Relaxed structures from a DFT study of an O vacancy in amorphous In-Zn oxide (In:Zn = 1:2)

They can include metastable forms and reference structures, such as a clean host or a free molecule. Learned potentials proposed many of the starting structures, and made any amorphous part.

A periodic cell (In24O83Zn48, charge +2), relaxed in r2SCAN:
155
Lattice="12.4829 0 0 0 12.4829 0 0 0 12.4829" pbc="T T T"
Zn 2.784 0.174 0.078
O 12.224 11.934 0.083
In 4.882 7.972 0.306
O 8.117 3.759 0.537
O 2.375 4.586 0.539
O 11.642 2.983 0.603
In 8.388 8.955 0.635
O 9.368 0.793 0.686
Zn 11.318 1.068 0.849
O 8.978 6.816 0.78
O 11.373 8.464 0.845
O 7.485 11.033 0.818
Zn 5.593 11.402 0.847
O 2.334 1.754 1.005
O 2.811 7.854 0.965
O 2.328 10.935 1.017
O 5.139 2.82 1.171
Zn 10.004 3.891 1.167
O 5.66 6.047 1.166
Zn 4.218 4.581 1.369
O 11.24 5.545 1.351
In 0.545 4.474 1.538
O 5.146 9.639 1.737
Zn 6.853 3.167 2.042
In 0.586 11.463 2.129
Zn 3.861 1.709 2.218
Zn 12.358 7.911 2.35
In 8.31 12.259 2.315
O 4.775 12.425 2.475
O 12.22 0.81 2.637
O 8.457 8.848 2.713
In 9.518 6.31 2.795
O 0.996 6.431 2.821
Zn 2.766 7.31 2.846
In 3.539 10.693 2.809
O 7.468 1.541 3.075
O 9.63 4.117 3.063
O 3.706 5.589 3.079
Zn 6.598 9.416 3.136
O 10.015 11.455 3.075
Zn 5.678 6.093 3.209
O 12.399 9.763 3.206
Zn 1.204 1.758 3.487
O 0.637 3.725 3.455
O 6.283 4.293 3.527
In 10.211 9.531 3.738
O 2.001 11.849 3.695
O 10.931 7.494 3.781
O 3.047 2.402 3.852
O 2.947 8.966 3.921
O 6.991 11.259 3.915
Zn 5.92 0.53 3.969
O 5.733 7.866 4.037
Zn 10.983 0.254 4.074
Zn 8.719 2.661 4.071
Zn 11.287 3.637 4.079
In 2.627 4.425 4.391
Zn 0.12 6.071 4.518
O 8.399 6.336 4.504
Zn 1.151 9.316 4.7
O 10.47 2.009 4.753
Zn 4.35 8.574 5.321
Zn 7.029 7.311 5.378
O 5.343 1.506 5.532
In 5.962 3.692 5.471
O 11.07 5.007 5.493
Zn 1.243 12.126 5.495
O 1.025 1.622 5.59
O 0.486 7.717 5.658
Zn 7.336 10.866 5.742
O 7.988 3.16 5.808
O 11.641 12.115 5.801
O 1.373 5.135 5.903
Zn 11.058 7.643 5.862
O 10.199 9.489 5.875
In 3.144 1.855 5.982
O 3.939 3.905 6.047
In 8.965 5.141 6.11
O 3.766 7.03 6.313
O 7.162 9.047 6.328
O 1.105 10.358 6.351
O 6.724 5.584 6.515
In 11.512 1.568 6.58
O 4.602 10.018 6.668
O 3.172 12.41 6.801
Zn 11.614 10.53 6.889
Zn 5.163 12.41 6.889
Zn 7.95 1.568 6.955
Zn 12.287 4.689 6.998
In 1.83 6.902 7.055
O 9.787 6.952 7.105
Zn 8.855 8.644 7.13
O 7.153 12.244 7.06
Zn 5.154 6.287 7.402
In 2.765 10.403 7.566
O 9.752 1.341 7.714
Zn 3.326 4.232 7.923
O 11.939 3.11 7.954
Zn 6.029 9.448 7.987
O 2.666 2.412 8.124
O 9.067 4.669 8.225
O 12.371 6.255 8.364
O 2.017 8.525 8.536
O 5.181 4.529 8.617
O 5.097 0.791 8.738
O 7.334 2.455 8.721
Zn 7.176 4.594 8.691
O 11.452 9.965 8.718
O 2.613 5.806 8.784
O 5.404 7.699 8.773
Zn 9.387 2.909 8.891
In 10.294 6.197 9.025
O 8.187 8.607 8.966
O 12.269 0.395 9.133
Zn 3.236 0.657 9.087
In 0.87 2.21 9.194
Zn 5.385 2.608 9.195
In 7.001 0.042 9.355
Zn 10.377 0.518 9.416
O 6.037 10.671 9.477
O 2.704 11.261 9.471
In 0.164 8.407 9.621
In 3.551 7.644 9.715
Zn 0.964 5.403 9.836
In 9.65 9.754 9.817
O 8.959 11.798 9.887
Zn 6.913 7.611 10.039
O 10.669 7.871 10.295
O 6.913 5.583 10.45
Zn 4.45 10.876 10.506
In 0.826 11.753 10.533
O 10.053 2.203 10.567
Zn 4.939 4.907 10.599
O 2.046 1.051 10.735
O 0.857 3.673 10.671
O 4.388 3.048 10.913
O 10.54 5.183 10.852
Zn 11.403 3.491 11.19
O 0.739 6.855 11.162
O 3.846 9.151 11.224
O 0.646 9.776 11.18
O 7.103 0.985 11.326
O 4.036 6.411 11.335
Zn 2.467 2.885 11.832
Zn 8.558 2.168 11.869
O 9.623 10.112 11.89
Zn 8.611 11.926 11.879
O 4.583 12.273 11.94
Zn 5.387 1.698 11.981
O 6.855 8.039 11.965
In 11.072 6.778 12.123
Zn 2.264 6.374 12.273
Zn 2.197 9.367 12.324
Zn 11.517 10.114 12.424
In 7.398 5.73 12.457

A periodic cell (In24O83Zn48, charge +2), relaxed in HSE06:
155
Lattice="12.4829 0 0 0 12.4829 0 0 0 12.4829" pbc="T T T"
Zn 2.795 0.159 0.071
O 12.232 11.925 0.101
In 4.875 7.966 0.291
O 8.11 3.765 0.532
O 2.346 4.585 0.544
O 11.637 2.991 0.612
In 8.377 8.949 0.639
O 9.37 0.782 0.69
O 8.955 6.811 0.805
O 11.401 8.451 0.808
O 7.484 11.039 0.832
Zn 11.324 1.068 0.857
O 2.821 7.848 0.947
Zn 5.587 11.389 0.866
O 2.347 1.74 0.99
O 2.325 10.927 1.02
O 5.648 6.037 1.146
O 5.133 2.803 1.188
Zn 9.997 3.908 1.166
O 11.237 5.553 1.335
Zn 4.203 4.563 1.363
In 0.53 4.489 1.549
O 5.136 9.625 1.739
Zn 6.844 3.167 2.047
In 0.596 11.465 2.13
Zn 3.845 1.693 2.227
In 8.309 12.257 2.317
Zn 12.328 7.922 2.352
O 4.757 12.405 2.491
O 12.226 0.796 2.649
O 8.456 8.88 2.704
In 9.513 6.308 2.803
O 0.977 6.441 2.805
Zn 2.75 7.292 2.818
In 3.53 10.671 2.801
O 7.484 1.538 3.07
O 9.626 4.129 3.06
O 3.691 5.572 3.075
Zn 6.591 9.42 3.142
O 9.978 11.468 3.128
Zn 5.662 6.087 3.189
O 12.376 9.779 3.198
Zn 1.175 1.788 3.506
O 0.625 3.746 3.456
O 6.285 4.298 3.537
In 10.197 9.542 3.744
O 1.997 11.803 3.695
O 10.908 7.512 3.766
O 3.029 2.406 3.858
O 2.93 8.949 3.895
O 6.984 11.26 3.934
Zn 5.929 0.526 3.96
O 5.74 7.851 4.037
Zn 10.983 0.262 4.086
Zn 8.72 2.669 4.081
Zn 11.272 3.655 4.087
In 2.647 4.421 4.407
Zn 0.148 6.072 4.517
O 8.413 6.342 4.515
Zn 1.144 9.317 4.691
O 10.477 2.02 4.763
Zn 4.31 8.507 5.295
Zn 7.038 7.32 5.377
O 5.356 1.533 5.512
In 5.971 3.705 5.472
O 11.067 5.03 5.489
Zn 1.213 12.119 5.47
O 1.032 1.601 5.592
O 0.485 7.715 5.659
O 7.991 3.183 5.81
Zn 11.048 7.64 5.84
Zn 7.341 10.88 5.76
O 11.63 12.129 5.822
O 1.379 5.132 5.887
O 10.2 9.491 5.868
In 3.137 1.845 5.973
O 3.947 3.88 6.045
In 8.968 5.158 6.12
O 3.745 6.96 6.291
O 7.174 9.059 6.34
O 1.108 10.37 6.344
O 6.727 5.588 6.526
In 11.502 1.572 6.582
O 4.542 9.914 6.652
O 3.243 12.42 6.814
Zn 5.21 0.054 6.919
Zn 11.612 10.523 6.887
Zn 7.96 1.605 6.991
Zn 12.285 4.692 6.985
In 1.825 6.891 7.053
O 9.793 6.962 7.107
Zn 8.858 8.646 7.148
O 7.168 12.266 7.083
Zn 5.139 6.274 7.407
In 2.767 10.414 7.546
O 9.76 1.371 7.732
O 11.985 3.091 7.923
Zn 3.332 4.211 7.928
Zn 5.971 9.426 7.951
O 2.663 2.393 8.118
O 9.093 4.701 8.225
O 12.372 6.239 8.348
O 2.013 8.514 8.528
O 5.174 4.532 8.62
O 7.348 2.533 8.716
Zn 7.184 4.631 8.676
O 11.448 9.954 8.718
O 5.135 0.808 8.79
O 2.609 5.8 8.77
O 5.392 7.684 8.779
Zn 9.38 2.941 8.911
In 10.315 6.218 9.018
O 8.227 8.59 8.995
Zn 3.255 0.653 9.067
O 12.264 0.402 9.17
In 0.879 2.196 9.188
Zn 5.436 2.623 9.245
Zn 10.365 0.543 9.43
O 6.013 10.643 9.449
O 2.701 11.259 9.445
In 7 12.461 9.377
In 0.18 8.422 9.621
In 3.54 7.637 9.703
Zn 0.961 5.403 9.826
In 9.669 9.747 9.83
O 8.965 11.784 9.896
Zn 6.908 7.632 10.044
O 10.703 7.872 10.29
O 6.919 5.598 10.461
Zn 4.437 10.863 10.498
In 0.839 11.76 10.527
O 10.051 2.221 10.577
O 0.86 3.658 10.649
Zn 4.949 4.921 10.591
O 2.056 1.034 10.725
O 10.574 5.201 10.838
O 4.406 3.059 10.934
O 0.756 6.863 11.141
Zn 11.414 3.498 11.197
O 3.84 9.137 11.21
O 0.654 9.797 11.165
O 7.105 0.981 11.303
O 4.029 6.417 11.318
Zn 2.46 2.879 11.832
Zn 8.554 2.159 11.873
O 9.612 10.091 11.896
Zn 8.616 11.917 11.891
O 4.594 12.252 11.941
Zn 5.383 1.684 11.987
O 6.845 8.05 11.979
In 11.094 6.778 12.109
Zn 2.27 6.368 12.263
Zn 2.201 9.367 12.317
Zn 11.516 10.113 12.41
In 7.393 5.732 12.462

A periodic cell (In24O83Zn48, charge +2), relaxed in r2SCAN:
155
Lattice="12.4829 0 0 0 12.4829 0 0 0 12.4829" pbc="T T T"
In 7.397 5.718 0.013
Zn 2.788 0.159 0.063
O 12.216 11.925 0.074
In 4.886 7.964 0.305
O 8.12 3.737 0.526
O 11.643 2.98 0.61
O 2.384 4.567 0.559
In 8.388 8.948 0.636
O 9.366 0.806 0.658
Zn 11.313 1.059 0.834
O 8.982 6.814 0.79
O 7.478 11.029 0.822
Zn 5.588 11.399 0.841
O 11.366 8.466 0.873
O 2.333 1.731 1.005
O 2.818 7.843 0.961
O 2.327 10.924 1.011
O 5.138 2.808 1.161
Zn 9.994 3.86 1.184
O 5.655 6.049 1.188
Zn 4.227 4.571 1.402
O 11.235 5.528 1.359
In 0.547 4.474 1.549
O 5.141 9.639 1.73
Zn 6.856 3.147 2.031
In 0.586 11.459 2.118
Zn 3.862 1.698 2.217
In 8.313 12.267 2.299
Zn 12.372 7.915 2.364
O 4.779 12.418 2.476
O 12.22 0.807 2.623
O 8.448 8.861 2.711
In 9.53 6.301 2.796
O 0.995 6.42 2.832
Zn 2.768 7.3 2.841
In 3.537 10.686 2.804
O 10.023 11.452 3.036
O 7.467 1.534 3.08
O 9.614 4.106 3.07
O 3.707 5.585 3.107
Zn 6.594 9.436 3.129
Zn 5.688 6.093 3.231
O 12.401 9.769 3.211
Zn 1.206 1.752 3.462
O 0.624 3.719 3.465
O 6.274 4.277 3.51
In 10.205 9.532 3.721
O 2.004 11.856 3.683
O 3.035 2.405 3.845
O 10.939 7.497 3.777
O 2.94 8.959 3.918
O 7.004 11.259 3.932
Zn 5.924 0.52 3.977
O 5.722 7.889 4.03
Zn 10.977 0.246 4.052
Zn 8.704 2.656 4.095
Zn 11.272 3.628 4.086
In 2.602 4.424 4.404
Zn 0.103 6.05 4.527
O 8.399 6.369 4.485
O 10.461 1.993 4.745
Zn 1.148 9.306 4.698
Zn 4.329 8.548 5.321
Zn 7.023 7.346 5.361
O 5.316 1.499 5.529
In 5.947 3.701 5.465
O 11.038 4.988 5.494
Zn 1.25 12.114 5.483
O 1.014 1.623 5.587
O 0.493 7.704 5.654
O 7.971 3.169 5.826
Zn 11.063 7.663 5.839
Zn 7.362 10.882 5.761
O 11.645 12.098 5.772
O 1.344 5.117 5.933
O 10.172 9.498 5.862
In 3.133 1.854 5.975
O 3.92 3.898 6.051
In 8.907 5.162 6.115
O 1.088 10.347 6.345
O 6.685 5.617 6.394
O 3.787 7.027 6.366
O 7.157 9.067 6.39
In 11.537 1.551 6.547
O 4.568 10.031 6.646
O 3.134 12.411 6.799
Zn 11.597 10.526 6.877
Zn 5.15 12.407 6.877
Zn 7.962 1.615 7.027
Zn 12.214 4.77 7.037
O 9.797 6.939 7.049
In 1.836 6.891 7.056
Zn 8.847 8.616 7.131
O 7.151 12.267 7.065
Zn 5.207 6.246 7.433
In 2.737 10.396 7.567
O 9.784 1.372 7.701
Zn 3.328 4.239 7.927
O 11.872 3.139 7.975
Zn 5.937 9.455 7.965
O 2.635 2.418 8.127
O 9.052 4.692 8.246
O 12.312 6.299 8.393
O 2.029 8.513 8.533
O 5.212 4.499 8.611
O 5.042 0.708 8.748
O 11.438 9.946 8.697
O 7.25 2.358 8.762
Zn 9.872 3.052 8.753
O 2.587 5.791 8.797
O 5.423 7.692 8.781
Zn 7.263 4.351 8.932
O 8.416 8.273 9.039
O 12.25 0.403 9.124
Zn 3.174 0.632 9.061
Zn 5.282 2.553 9.143
In 10.151 6.358 9.057
In 0.847 2.22 9.213
In 6.993 0.055 9.348
Zn 10.343 0.522 9.413
O 6.101 10.621 9.487
O 2.692 11.236 9.477
In 0.184 8.403 9.615
In 3.556 7.617 9.712
Zn 0.911 5.417 9.835
In 9.653 9.737 9.829
O 8.952 11.769 9.864
Zn 6.908 7.568 10.047
O 10.746 7.926 10.38
O 10.082 2.238 10.522
O 6.904 5.522 10.5
Zn 4.474 10.86 10.482
In 0.804 11.751 10.531
Zn 4.929 4.869 10.598
O 2.021 1.043 10.733
O 0.84 3.684 10.679
O 10.521 5.226 10.826
O 4.361 3.014 10.9
Zn 11.388 3.543 11.225
O 0.76 6.849 11.187
O 3.856 9.136 11.211
O 0.65 9.774 11.179
O 7.11 0.958 11.338
O 4.051 6.389 11.332
Zn 8.568 2.176 11.799
Zn 2.464 2.875 11.841
O 9.611 10.121 11.896
Zn 8.593 11.924 11.873
O 4.583 12.256 11.921
Zn 5.389 1.685 11.969
O 6.858 8.02 11.964
In 11.098 6.774 12.145
Zn 2.285 6.349 12.275
Zn 2.207 9.357 12.312
Zn 11.513 10.096 12.417

A periodic cell (In24O83Zn48, charge +2), relaxed in HSE06:
155
Lattice="12.4829 0 0 0 12.4829 0 0 0 12.4829" pbc="T T T"
In 7.386 5.722 0.021
Zn 2.782 0.153 0.059
O 12.229 11.918 0.095
In 4.876 7.968 0.288
O 8.115 3.748 0.524
O 11.64 2.982 0.633
O 2.344 4.584 0.555
In 8.376 8.946 0.639
O 9.368 0.791 0.671
O 8.96 6.808 0.809
O 11.393 8.447 0.817
O 7.475 11.034 0.836
Zn 11.318 1.055 0.851
O 2.823 7.847 0.947
Zn 5.58 11.397 0.858
O 2.342 1.734 0.982
O 2.323 10.922 1.019
O 5.124 2.803 1.184
Zn 9.988 3.876 1.186
O 5.635 6.042 1.162
O 11.23 5.539 1.338
Zn 4.2 4.562 1.382
In 0.53 4.491 1.562
O 5.129 9.63 1.727
Zn 6.846 3.147 2.037
In 0.598 11.46 2.13
Zn 3.835 1.685 2.224
Zn 12.341 7.922 2.349
In 8.311 12.262 2.306
O 4.754 12.405 2.488
O 12.224 0.789 2.643
O 8.452 8.884 2.702
In 9.531 6.297 2.799
O 0.982 6.435 2.809
Zn 2.758 7.294 2.821
In 3.529 10.667 2.801
O 7.484 1.534 3.077
O 9.613 4.118 3.072
O 3.687 5.568 3.095
Zn 6.588 9.436 3.129
O 9.979 11.457 3.107
Zn 5.66 6.086 3.205
O 12.382 9.775 3.199
Zn 1.161 1.783 3.507
O 0.609 3.747 3.472
O 6.289 4.29 3.519
In 10.196 9.533 3.738
O 2.003 11.812 3.691
O 10.926 7.508 3.757
O 3.01 2.403 3.854
O 2.931 8.946 3.908
O 6.985 11.263 3.931
Zn 5.926 0.521 3.963
O 5.72 7.872 4.017
Zn 10.981 0.244 4.073
Zn 8.711 2.658 4.105
Zn 11.253 3.656 4.108
In 2.625 4.414 4.41
Zn 0.143 6.063 4.52
O 8.448 6.388 4.512
Zn 1.136 9.294 4.694
O 10.476 2.003 4.762
Zn 7.035 7.35 5.336
Zn 4.316 8.511 5.316
O 5.322 1.52 5.51
In 5.957 3.71 5.459
O 11.037 5.032 5.503
Zn 1.253 12.1 5.481
O 1.019 1.606 5.603
O 0.476 7.694 5.669
O 7.974 3.182 5.831
Zn 11.027 7.607 5.826
Zn 7.343 10.896 5.761
O 11.654 12.091 5.791
O 1.367 5.116 5.909
O 10.2 9.47 5.863
In 3.136 1.846 5.97
O 3.935 3.877 6.043
In 8.897 5.174 6.134
O 7.171 9.073 6.345
O 1.109 10.339 6.348
O 6.688 5.619 6.385
O 3.768 6.984 6.351
In 11.533 1.528 6.556
O 4.554 9.951 6.664
O 3.179 12.41 6.797
Zn 5.179 0.004 6.904
Zn 11.617 10.496 6.878
Zn 7.969 1.63 7.046
Zn 12.254 4.715 6.996
In 1.832 6.883 7.057
O 9.772 6.947 7.11
Zn 8.85 8.641 7.142
O 7.155 12.282 7.072
Zn 5.208 6.253 7.428
In 2.758 10.389 7.555
O 9.791 1.352 7.705
Zn 3.346 4.225 7.92
O 11.886 3.107 7.958
Zn 5.983 9.441 7.97
O 2.627 2.411 8.115
O 9.077 4.673 8.245
O 12.351 6.237 8.361
O 2.01 8.498 8.538
O 5.227 4.503 8.61
O 11.444 9.956 8.722
O 5.058 0.752 8.77
O 7.285 2.378 8.787
Zn 9.863 3.02 8.76
O 2.609 5.788 8.782
O 5.415 7.683 8.789
Zn 7.281 4.374 8.942
Zn 3.187 0.626 9.043
In 10.277 6.254 9.027
O 8.261 8.528 9.006
O 12.251 0.405 9.144
In 0.856 2.203 9.201
Zn 5.323 2.576 9.186
In 6.99 0.051 9.367
Zn 10.342 0.522 9.428
O 6.05 10.667 9.457
O 2.68 11.233 9.45
In 0.177 8.419 9.629
In 3.554 7.629 9.696
Zn 0.953 5.41 9.832
In 9.657 9.751 9.832
O 8.948 11.781 9.892
Zn 6.919 7.595 10.052
O 10.705 7.882 10.309
O 10.092 2.237 10.536
O 6.921 5.549 10.508
Zn 4.455 10.868 10.483
In 0.811 11.749 10.516
Zn 4.934 4.9 10.581
O 2.023 1.023 10.716
O 0.856 3.663 10.655
O 10.573 5.203 10.827
O 4.376 3.043 10.92
Zn 11.421 3.514 11.241
O 0.752 6.859 11.155
O 3.849 9.135 11.201
O 0.649 9.79 11.169
O 7.102 0.968 11.341
O 4.034 6.407 11.314
Zn 8.569 2.166 11.808
Zn 2.46 2.879 11.836
O 9.604 10.095 11.897
Zn 8.586 11.917 11.886
O 4.582 12.254 11.932
Zn 5.376 1.686 11.983
O 6.85 8.028 11.981
In 11.09 6.772 12.117
Zn 2.275 6.364 12.264
Zn 2.21 9.368 12.307
Zn 11.507 10.107 12.412

A periodic cell (In24O83Zn48, charge +2), relaxed in r2SCAN:
155
Lattice="12.4829 0 0 0 12.4829 0 0 0 12.4829" pbc="T T T"
Zn 2.729 0.106 0.018
O 12.209 11.895 0.081
In 4.88 7.912 0.332
O 11.641 2.947 0.646
O 8.136 3.698 0.613
O 2.364 4.531 0.588
O 9.357 0.788 0.694
In 8.417 8.935 0.676
Zn 11.307 1.022 0.849
O 8.954 6.796 0.801
O 7.472 11.003 0.846
O 11.314 8.428 0.889
Zn 5.576 11.367 0.853
O 2.302 1.673 0.993
O 2.809 7.804 0.968
O 2.323 10.889 1.033
O 5.117 2.783 1.162
Zn 9.989 3.8 1.246
O 5.664 6.037 1.199
Zn 4.223 4.55 1.401
O 11.207 5.503 1.376
In 0.524 4.455 1.572
O 5.125 9.609 1.746
Zn 6.838 3.116 2.05
In 0.59 11.436 2.135
Zn 3.831 1.657 2.197
In 8.297 12.248 2.327
Zn 12.341 7.883 2.37
O 4.763 12.393 2.481
O 12.203 0.768 2.648
In 9.524 6.268 2.809
O 0.976 6.397 2.837
Zn 2.753 7.266 2.842
O 8.449 8.834 2.75
In 3.531 10.654 2.823
O 7.451 1.512 3.118
O 9.624 4.083 3.13
O 3.693 5.556 3.111
Zn 6.585 9.408 3.134
O 9.986 11.427 3.109
Zn 5.679 6.051 3.234
O 12.384 9.737 3.212
Zn 1.174 1.726 3.488
O 0.606 3.698 3.491
O 6.25 4.239 3.534
O 1.998 11.812 3.711
O 3.014 2.353 3.841
O 10.931 7.468 3.806
In 10.204 9.504 3.772
O 2.919 8.914 3.931
O 6.975 11.239 3.925
Zn 5.891 0.504 3.984
O 5.704 7.851 4.015
Zn 10.966 0.226 4.088
Zn 8.697 2.63 4.129
Zn 11.264 3.619 4.158
In 2.591 4.373 4.389
Zn 0.106 6.037 4.543
O 8.417 6.342 4.511
Zn 1.119 9.252 4.699
O 10.459 1.971 4.794
Zn 7.017 7.315 5.338
Zn 4.317 8.485 5.305
In 5.928 3.685 5.496
Zn 1.242 12.08 5.505
O 5.283 1.437 5.566
O 0.998 1.598 5.603
O 11.025 5.004 5.55
O 0.47 7.667 5.697
Zn 7.351 10.882 5.742
O 11.643 12.056 5.804
O 7.942 3.133 5.856
O 1.358 5.098 5.929
Zn 11.023 7.573 5.881
O 10.212 9.454 5.92
In 3.114 1.818 5.984
O 3.899 3.86 6.039
In 8.865 5.138 6.16
O 7.146 9.046 6.32
O 1.084 10.294 6.341
O 6.665 5.605 6.377
O 3.845 7.049 6.487
In 11.535 1.497 6.596
O 4.542 10.073 6.576
Zn 11.629 10.48 6.918
Zn 5.113 12.347 6.891
O 3.063 12.387 6.862
Zn 7.935 1.563 7.042
Zn 12.246 4.73 7.044
In 1.86 6.857 7.064
O 9.719 6.938 7.123
O 7.131 12.197 7.104
Zn 8.828 8.667 7.156
Zn 5.303 6.232 7.556
In 2.719 10.324 7.563
O 9.76 1.367 7.72
Zn 5.881 9.427 7.827
Zn 3.345 4.22 7.919
O 11.883 3.116 7.998
O 2.65 2.391 8.142
O 9.014 4.639 8.278
O 12.31 6.246 8.416
O 5.206 4.429 8.608
O 2.038 8.455 8.559
O 5.003 0.55 8.809
O 7.157 2.225 8.755
Zn 9.92 3.043 8.761
O 2.574 5.746 8.81
O 5.464 7.741 8.836
O 11.614 10.036 8.811
Zn 3.11 0.548 9.023
Zn 7.271 4.185 9.042
O 8.36 8.599 9.025
O 12.209 0.41 9.084
Zn 5.194 2.453 9.138
In 10.18 6.272 9.065
In 0.86 2.186 9.236
Zn 10.311 0.548 9.448
In 6.981 12.481 9.38
O 6.095 10.463 9.544
O 2.658 11.14 9.474
In 3.59 7.55 9.72
In 0.215 8.331 9.668
Zn 0.92 5.361 9.855
In 9.785 9.795 9.851
O 8.947 11.779 9.908
Zn 6.769 8.58 10.13
O 10.724 7.886 10.341
In 0.722 11.649 10.441
Zn 4.411 10.845 10.489
O 10.042 2.239 10.551
Zn 4.895 4.756 10.649
O 1.961 0.93 10.71
O 0.825 3.635 10.712
O 6.824 5.036 10.683
O 4.261 2.903 10.887
O 10.502 5.186 10.851
O 0.722 6.783 11.217
O 3.877 9.085 11.223
O 0.652 9.713 11.231
Zn 11.372 3.505 11.268
O 4.029 6.321 11.348
O 7.087 0.922 11.371
Zn 8.518 2.178 11.84
Zn 2.432 2.834 11.865
O 9.627 10.115 11.925
Zn 8.596 11.915 11.911
O 4.557 12.206 11.931
Zn 5.354 1.646 11.971
O 6.853 8.072 11.979
In 11.06 6.744 12.152
Zn 2.271 6.308 12.287
Zn 2.228 9.331 12.33
In 7.401 5.69 12.473
Zn 11.525 10.072 12.477

A periodic cell (In24O83Zn48, charge +2), relaxed in HSE06:
155
Lattice="12.4829 0 0 0 12.4829 0 0 0 12.4829" pbc="T T T"
Zn 2.741 0.101 0.025
In 7.392 5.676 0.007
O 12.217 11.883 0.109
In 4.874 7.912 0.315
O 8.131 3.694 0.611
O 2.333 4.539 0.589
O 9.361 0.771 0.701
O 11.636 2.953 0.658
In 8.403 8.925 0.673
O 8.926 6.785 0.822
Zn 11.312 1.02 0.864
O 11.329 8.413 0.85
O 7.472 11.006 0.863
Zn 5.571 11.36 0.872
O 2.313 1.671 0.98
O 2.819 7.803 0.953
O 2.319 10.884 1.038
O 5.108 2.776 1.181
Zn 9.983 3.814 1.247
O 5.647 6.034 1.181
Zn 4.202 4.539 1.397
O 11.204 5.511 1.358
In 0.51 4.468 1.582
O 5.113 9.598 1.747
Zn 6.829 3.11 2.058
In 0.599 11.437 2.142
Zn 3.814 1.646 2.209
In 8.299 12.243 2.331
Zn 12.314 7.889 2.362
O 4.742 12.378 2.496
O 12.209 0.755 2.664
O 8.451 8.855 2.736
In 9.519 6.266 2.814
O 0.963 6.409 2.82
Zn 2.742 7.258 2.821
In 3.522 10.636 2.817
O 7.467 1.506 3.117
O 9.619 4.095 3.128
O 3.676 5.542 3.109
Zn 6.58 9.409 3.134
Zn 5.657 6.05 3.217
O 12.365 9.746 3.202
O 9.947 11.434 3.171
Zn 1.141 1.754 3.519
O 0.595 3.724 3.494
O 6.255 4.248 3.54
O 1.995 11.771 3.714
O 10.914 7.478 3.787
In 10.194 9.505 3.774
O 2.994 2.357 3.851
O 2.911 8.903 3.917
O 6.965 11.239 3.934
Zn 5.898 0.498 3.977
O 5.707 7.842 4.016
Zn 10.973 0.224 4.104
Zn 8.7 2.634 4.138
Zn 11.248 3.641 4.167
In 2.605 4.367 4.401
Zn 0.137 6.045 4.539
O 8.444 6.353 4.529
Zn 1.113 9.252 4.692
O 10.47 1.98 4.8
Zn 7.025 7.319 5.33
Zn 4.299 8.46 5.299
In 5.934 3.694 5.491
Zn 1.245 12.075 5.502
O 5.286 1.456 5.551
O 1.004 1.588 5.613
O 11.025 5.03 5.551
O 0.464 7.662 5.7
Zn 7.353 10.886 5.749
O 11.652 12.063 5.822
O 7.942 3.147 5.86
O 1.372 5.101 5.917
Zn 11.003 7.549 5.86
O 10.216 9.44 5.907
In 3.117 1.816 5.98
O 3.909 3.845 6.035
In 8.858 5.149 6.174
O 7.157 9.051 6.32
O 1.094 10.294 6.34
O 6.666 5.606 6.374
O 3.825 7.018 6.473
In 11.532 1.496 6.59
O 4.514 10.019 6.58
Zn 11.632 10.464 6.908
O 3.1 12.391 6.854
Zn 5.135 12.413 6.911
Zn 12.257 4.718 7.026
Zn 7.947 1.58 7.063
In 1.853 6.856 7.065
O 9.716 6.935 7.142
O 7.132 12.209 7.11
Zn 8.832 8.663 7.164
Zn 5.293 6.232 7.547
In 2.721 10.33 7.556
O 9.775 1.365 7.722
Zn 5.878 9.423 7.82
Zn 3.349 4.208 7.919
O 11.902 3.096 7.978
O 2.638 2.383 8.136
O 9.036 4.639 8.279
O 12.319 6.224 8.399
O 5.21 4.429 8.607
O 2.028 8.451 8.559
O 5.021 0.573 8.829
O 7.182 2.235 8.776
Zn 9.938 3.038 8.76
O 2.579 5.747 8.796
O 5.449 7.74 8.834
O 11.589 10.012 8.8
Zn 3.126 0.553 9.015
O 8.345 8.65 9.025
O 12.214 0.405 9.127
Zn 7.29 4.201 9.054
In 10.222 6.253 9.055
In 0.863 2.174 9.23
Zn 5.228 2.467 9.167
In 6.986 12.474 9.39
Zn 10.309 0.551 9.456
O 6.084 10.475 9.534
O 2.659 11.145 9.456
In 3.581 7.555 9.707
In 0.213 8.348 9.667
Zn 0.928 5.365 9.849
In 9.784 9.792 9.855
O 8.948 11.776 9.918
Zn 6.758 8.584 10.126
O 10.727 7.875 10.32
Zn 4.409 10.844 10.486
In 0.745 11.663 10.456
O 10.051 2.245 10.554
Zn 4.907 4.775 10.636
O 1.972 0.924 10.704
O 0.83 3.624 10.688
O 6.835 5.059 10.69
O 10.537 5.189 10.842
O 4.278 2.918 10.901
O 0.73 6.797 11.195
O 3.872 9.08 11.211
O 0.654 9.734 11.214
Zn 11.39 3.499 11.275
O 4.02 6.332 11.327
O 7.087 0.918 11.368
Zn 8.525 2.164 11.842
Zn 2.432 2.836 11.861
O 9.612 10.091 11.922
Zn 8.587 11.904 11.92
O 4.564 12.196 11.938
Zn 5.35 1.641 11.981
O 6.84 8.092 11.984
In 11.07 6.742 12.134
Zn 2.273 6.312 12.276
Zn 2.231 9.336 12.323
Zn 11.515 10.072 12.46
